Relaxed structures: BeAg2SnTe4

In BeAg2SnTe4, every Sn atom was replaced by Si, Ge or Pb. Each began in the structure of BeAg2SnTe4, and the atoms and the lattice relaxed within its symmetry.

BeAg2SiTe4 (I-42m), relaxed in HSE06:
{"group": "I-42m", "cell": {"a": 5.854, "c": 13.175}, "sites": [["Ag", "4d", 0, 0.5, 0.25], ["Be", "2a", 0, 0, 0], ["Si", "2b", 0, 0, 0.5], ["Te", "8i", 0.2464, 0.2464, 0.8905]]}

BeAg2GeTe4 (I-42m), relaxed in r2SCAN:
{"group": "I-42m", "cell": {"a": 5.94, "c": 13.093}, "sites": [["Ag", "4d", 0, 0.5, 0.25], ["Be", "2a", 0, 0, 0], ["Ge", "2b", 0, 0, 0.5], ["Te", "8i", 0.2385, 0.2385, 0.8864]]}

BeAg2GeTe4 (I-42m), relaxed in PBEsol:
{"group": "I-42m", "cell": {"a": 5.92, "c": 12.791}, "sites": [["Ag", "4d", 0, 0.5, 0.25], ["Be", "2a", 0, 0, 0], ["Ge", "2b", 0, 0, 0.5], ["Te", "8i", 0.2349, 0.2349, 0.8843]]}

BeAg2GeTe4 (I-42m), relaxed in HSE06:
{"group": "I-42m", "cell": {"a": 5.92, "c": 13.164}, "sites": [["Ag", "4d", 0, 0.5, 0.25], ["Be", "2a", 0, 0, 0], ["Ge", "2b", 0, 0, 0.5], ["Te", "8i", 0.2395, 0.2395, 0.8879]]}

BeAg2PbTe4 (I-42m), relaxed in PBEsol:
{"group": "I-42m", "cell": {"a": 6.155, "c": 12.702}, "sites": [["Ag", "4d", 0, 0.5, 0.25], ["Be", "2a", 0, 0, 0], ["Pb", "2b", 0, 0, 0.5], ["Te", "8i", 0.2109, 0.2109, 0.8756]]}

BeAg2PbTe4 (I-42m), relaxed in HSE06:
{"group": "I-42m", "cell": {"a": 6.159, "c": 13.069}, "sites": [["Ag", "4d", 0, 0.5, 0.25], ["Be", "2a", 0, 0, 0], ["Pb", "2b", 0, 0, 0.5], ["Te", "8i", 0.2179, 0.2179, 0.8802]]}

BeAg2GeTe4 (I-42m), held on the lattice of BeAg2SnTe4, relaxed in r2SCAN:
{"group": "I-42m", "cell": {"a": 6.087, "c": 13.102}, "sites": [["Ag", "4d", 0, 0.5, 0.25], ["Be", "2a", 0, 0, 0], ["Ge", "2b", 0, 0, 0.5], ["Te", "8i", 0.24, 0.24, 0.8862]]}

BeAg2GeTe4 (I-42m), held on the lattice of BeAg2SnTe4, relaxed in PBEsol:
{"group": "I-42m", "cell": {"a": 6.059, "c": 12.799}, "sites": [["Ag", "4d", 0, 0.5, 0.25], ["Be", "2a", 0, 0, 0], ["Ge", "2b", 0, 0, 0.5], ["Te", "8i", 0.2358, 0.2358, 0.8838]]}

BeAg2GeTe4 (I-42m), held on the lattice of BeAg2SnTe4, relaxed in HSE06:
{"group": "I-42m", "cell": {"a": 6.066, "c": 13.178}, "sites": [["Ag", "4d", 0, 0.5, 0.25], ["Be", "2a", 0, 0, 0], ["Ge", "2b", 0, 0, 0.5], ["Te", "8i", 0.2413, 0.2413, 0.8879]]}
